Computed properties of CsNa2AgO2 (I4/mmm)

CsNa2AgO2 was modelled from CsNa2CuO2 (I4/mmm; itself a constructed crystal) by replacing Cu by Ag.

Method
PBEsol: plane-wave DFT (VASP), gave the structure
HSE06: hybrid DFT (VASP), at the PBEsol geometry
MACE-MPA-0: machine-learned potential, relaxed for itself
r2SCAN: meta-GGA DFT (VASP), relaxed for itself

Computing times, on virtual CPUs of a shared Intel Xeon server
Method | k-points | One run
PBEsol (VASP) | 10×10×10 | 3.2 min on 1 CPU
r2SCAN (VASP) | 10×10×10 | 3.2 min on 4 CPUs
MS0 (VASP) | 10×10×10 | 3.4 min on 4 CPUs
HSE06 (VASP) | 10×10×10 | 2.4 h on 16 CPUs
r2SCANh (VASP) | 4×4×4 | 5.7 min on 16 CPUs
RPA@r2SCAN (VASP) | n/a | 59 min on 16 CPUs
MACE-MPA-0 | n/a | under 1 s on 1 CPU
One run is the wall time to compute the 6-atom cell from scratch, at fixed geometry with those k-points, plus any analysis of its bands, orbitals and charges, which differs between methods. HSE06 (VASP) takes its exact exchange from every second k-point along each axis. Semilocal runs correct the energies, forces and stresses of r2SCANh (VASP) for a coarse k-mesh, and a single run's time leaves them out. The RPA's time for a cell covers about twenty starts of its program, on the primitive cell and several k-meshes, which count as one run.

Structure
data_CsNa2AgO2
_symmetry_space_group_name_H-M 'I4/mmm'
_symmetry_Int_Tables_number 139
_cell_length_a 4.748
_cell_length_b 4.748
_cell_length_c 10.002
_cell_angle_alpha 90
_cell_angle_beta 90
_cell_angle_gamma 90
loop_
_atom_site_label
_atom_site_fract_x
_atom_site_fract_y
_atom_site_fract_z
O1 0 0 0.2995
Na1 0 0.5 0.25
Ag1 0 0 0.5
Cs1 0 0 0

Properties
Property | PBEsol | HSE06 | MACE-MPA-0 | r2SCAN
Band gap (eV) | 1.91 | 3.19 | n/a | 2.32
Formation energy (eV/atom) | −1.005 | n/a | −1.065 | −1.107
Volume per atom (Å³) | 18.79 | n/a | 19.94 | 18.97
Bulk modulus (GPa) | 39 | n/a | 31 | n/a
Shear modulus (GPa) | 10 | n/a | 9 | n/a
Highest TO phonon at Γ (cm⁻¹) | 511 | n/a | 479 | n/a

In PBEsol the gap is indirect; the valence edge is mainly O p.

Stability
At 0 K, PBEsol finds no imaginary vibration at the zone centre. The RPA's numerical error is about 5 meV per atom in a crystal with a clear gap and 15 in one without, or at times three times that, so it doesn't resolve smaller differences. In RPA@r2SCAN (VASP), at the PBEsol geometry and so with some strain energy, this crystal's formation energy from the elements is −1.119 eV/atom.